Relaxed crystal structures

Nb2O5 (P41212), relaxed in r2SCAN:
{"group": "P4_12_12", "cell": {"a": 3.901, "c": 25.704}, "sites": [["Nb", "8b", 0.3061, 0.2464, 0.0737], ["O", "4a", 0.2568, 0.2568, 0], ["O", "8b", 0.2578, 0.7458, 0.0924], ["O", "8b", 0.7649, 0.243, 0.0742]]}

Nb2O5 (P21212), relaxed in r2SCAN:
{"group": "P2_12_12", "cell": {"a": 6.181, "b": 7.325, "c": 3.845}, "sites": [["Nb", "4c", 0.2748, 0.123, 0.038], ["O", "2a", 0, 0, 1.0134], ["O", "4c", 0.6091, 0.1404, 1.0041], ["O", "4c", 0.2995, 0.1537, 0.5067]]}

Nb2O5 (I-4), relaxed in r2SCAN:
{"group": "I-4", "cell": {"a": 15.897, "c": 3.809}, "sites": [["Nb", "2a", 0, 0, 0], ["Nb", "2c", 0, 0.5, 0.25], ["Nb", "8g", 0.2182, 0.1034, -0.0068], ["Nb", "8g", 0.1184, 0.3213, -0.0124], ["O", "2b", 0, 0, 0.5], ["O", "8g", 0.1158, 0.0507, -0.0045], ["O", "8g", 0.1771, 0.2145, -0.0038], ["O", "8g", 0.0134, 0.2786, -0.0027], ["O", "8g", 0.3507, 0.1606, -0.0076], ["O", "8g", 0.2494, 0.3885, -0.0053], ["O", "8g", 0.0781, 0.4411, 0.9906]]}

Nb2O5 (P4/n), relaxed in r2SCAN:
{"group": "P4/n", "origin": 2, "cell": {"a": 6.959, "c": 4.086}, "sites": [["Nb", "2c", 0.25, 0.25, 0.1792], ["Nb", "2b", 0.25, 0.75, 0.5], ["O", "2c", 0.25, 0.25, 0.7453], ["O", "8g", 0.2829, 0.5316, 0.2503]]}

Nb2O5 (Pnma), relaxed in r2SCAN:
{"group": "Pnma", "cell": {"a": 12.288, "b": 5.704, "c": 7.141}, "sites": [["Nb", "4c", 0.0553, 0.25, 0.3502], ["Nb", "4c", 0.345, 0.25, 0.5319], ["O", "8d", 0.1199, 0.0106, 0.1671], ["O", "4b", 0, 0, 0.5], ["O", "4c", 0.1963, 0.25, 0.4809], ["O", "4c", 0.423, 0.25, 0.31]]}

Nb2O5 (C2/c), relaxed in r2SCAN:
{"group": "C2/c", "cell": {"a": 5.516, "b": 5.518, "c": 13.137, "beta": 101.99}, "sites": [["Nb", "8f", 0.8976, 0.0971, 0.1027], ["O", "4e", 0, 0.117, 0.25], ["O", "8f", 0.1532, 0.8712, 0.0652], ["O", "8f", 0.6669, 0.8686, 0.1016]]}

Nb2O5 (I-4m2), relaxed in r2SCAN:
{"group": "I-4m2", "cell": {"a": 3.832, "c": 26.547}, "sites": [["Nb", "2a", 0, 0, 0], ["Nb", "4f", 0, 0.5, 0.1042], ["Nb", "2c", 0, 0.5, 0.25], ["O", "4e", 0, 0, 0.0773], ["O", "4f", 0, 0.5, 0.0132], ["O", "4e", 0, 0, 0.4064], ["O", "4f", 0, 0.5, 0.1709], ["O", "4e", 0, 0, 0.2411]]}

Nb2O5 (C2), relaxed in r2SCAN:
{"group": "C2", "cell": {"a": 5.443, "b": 5.459, "c": 13.492, "beta": 101.75}, "sites": [["Nb", "2a", 0, 0.035, 0], ["Nb", "4c", 0.8351, 0.2513, 0.2073], ["Nb", "2b", 0, 0.2346, 0.5], ["O", "4c", 0.0737, 0.016, 0.1546], ["O", "4c", 0.7597, 0.2666, 0.0253], ["O", "4c", 0.086, 0.5122, 0.1866], ["O", "4c", 0.9126, 0.2581, 0.3413], ["O", "4c", 0.2458, 0.0173, 0.4846]]}

Nb2O5 (C2/c), relaxed in r2SCAN:
{"group": "C2/c", "cell": {"a": 5.494, "b": 5.501, "c": 26.427, "beta": 78.2}, "sites": [["Nb", "8f", -0.0484, 0.0216, 0.0733], ["Nb", "8f", 0.5985, 0.2701, 0.1768], ["O", "4a", 0, 0, 0], ["O", "8f", 0.6654, 0.2518, 0.0921], ["O", "8f", 0.1838, 0.2508, 0.0752], ["O", "8f", 0.8508, 1.0013, 0.1576], ["O", "8f", 0.3347, 0.9992, 0.176], ["O", "4e", 0.5, 0.2538, 0.25]]}

Nb2O5 (Pnma), relaxed in r2SCAN:
{"group": "Pnma", "cell": {"a": 7.768, "b": 7.032, "c": 8.371}, "sites": [["Nb", "4c", 0.1547, 0.25, 0.244], ["Nb", "4c", 0.8759, 0.25, 0.8834], ["O", "4c", 0.69, 0.25, 0.0211], ["O", "4c", 0.0665, 0.25, 0.0132], ["O", "8d", 0.1256, 0.5322, 0.2396], ["O", "4c", 0.3791, 0.25, 0.2004]]}
